Relaxed structures: Im-3m W(110) on P63/mmc Zr(0001)

6 cells of W(110) on 5 of Zr(0001), with [1-1-1] along [1-100]; the film is strained by +4.6% and +2.5% in the plane and −2.5% along its normal. The learned potential PET-MAD placed the film on the substrate, for up to three pairs of terminations. DFT then relaxed up to 6 Å on each side of the interface, with the rest of the substrate held and the rest of the film rigid, and the same atoms of each slab alone.

The interface (W36Zr25), relaxed in r2SCAN+rVV10:
61
Lattice="0 5.6055 0 -8.0908 -2.8027 0 0 0 38.4" pbc="T T F"
Zr -6.484 -1.869 7.497
Zr -4.866 0.934 7.497
Zr -1.63 0.934 7.497
Zr -3.248 3.737 7.497
Zr -0.012 3.737 7.497
Zr -4.854 -0.936 9.924
Zr -6.472 1.866 9.924
Zr -3.236 1.866 9.924
Zr 0.001 1.866 9.924
Zr -1.617 4.669 9.924
Zr -6.473 -1.869 12.532
Zr -4.854 0.934 12.532
Zr -1.618 0.934 12.532
Zr -3.236 3.737 12.532
Zr 0 3.737 12.532
Zr -3.229 1.857 15.05
Zr -4.858 -0.947 15.075
Zr -6.439 1.863 15.132
Zr -0.012 1.901 15.101
Zr -1.61 4.69 15.192
Zr -3.509 3.485 17.632
Zr -6.621 -1.782 17.706
Zr -4.696 0.707 17.677
Zr -7.933 1.09 17.686
Zr -1.587 1.095 17.694
W -5.56 -0.603 20.091
W -0.133 0.266 20.139
W -2.928 1.306 20.128
W -5.56 2.219 20.076
W -0.203 3.006 20.144
W -2.799 4.17 20.126
W -6.896 -1.55 22.267
W -4.224 0.337 22.26
W -6.904 1.258 22.278
W -1.517 2.197 22.275
W -4.218 3.144 22.266
W -1.521 4.991 22.271
W -5.561 -0.604 24.439
W -0.168 0.332 24.439
W -2.867 1.263 24.439
W -5.561 2.198 24.436
W -0.161 3.13 24.435
W -2.873 4.068 24.436
W -6.911 -1.539 26.616
W -4.214 0.33 26.616
W -6.911 1.264 26.616
W -1.517 2.198 26.616
W -4.214 3.132 26.616
W -1.517 5.001 26.616
W -5.559 -0.604 28.798
W -0.166 0.33 28.798
W -2.862 1.264 28.798
W -5.559 2.198 28.798
W -0.166 3.133 28.798
W -2.862 4.067 28.798
W -6.905 -1.539 30.878
W -4.208 0.329 30.878
W -6.905 1.263 30.878
W -1.511 2.198 30.878
W -4.208 3.132 30.878
W -1.511 5 30.878

The strained slab of Im-3m W(110) alone (W36), relaxed in r2SCAN+rVV10:
36
Lattice="0 5.6055 0 -8.0908 -2.8027 0 0 0 24" pbc="T T F"
W -5.566 -0.622 6.652
W -0.173 0.312 6.652
W -2.87 1.247 6.652
W -5.567 2.181 6.652
W -0.173 3.115 6.652
W -2.87 4.05 6.652
W -6.915 -1.557 8.726
W -4.218 0.312 8.726
W -6.915 1.246 8.726
W -1.521 2.18 8.726
W -4.218 3.114 8.726
W -1.521 4.983 8.726
W -5.567 -0.623 10.912
W -0.173 0.312 10.912
W -2.87 1.246 10.912
W -5.567 2.18 10.912
W -0.173 3.114 10.912
W -2.87 4.049 10.912
W -6.916 -1.557 13.089
W -4.219 0.312 13.089
W -6.916 1.246 13.089
W -1.522 2.18 13.089
W -4.219 3.115 13.089
W -1.522 4.983 13.089
W -5.564 -0.622 15.27
W -0.17 0.312 15.27
W -2.867 1.246 15.27
W -5.564 2.181 15.27
W -0.17 3.115 15.27
W -2.867 4.049 15.27
W -6.909 -1.557 17.351
W -4.212 0.311 17.351
W -6.909 1.246 17.351
W -1.515 2.18 17.351
W -4.212 3.114 17.351
W -1.515 4.982 17.351
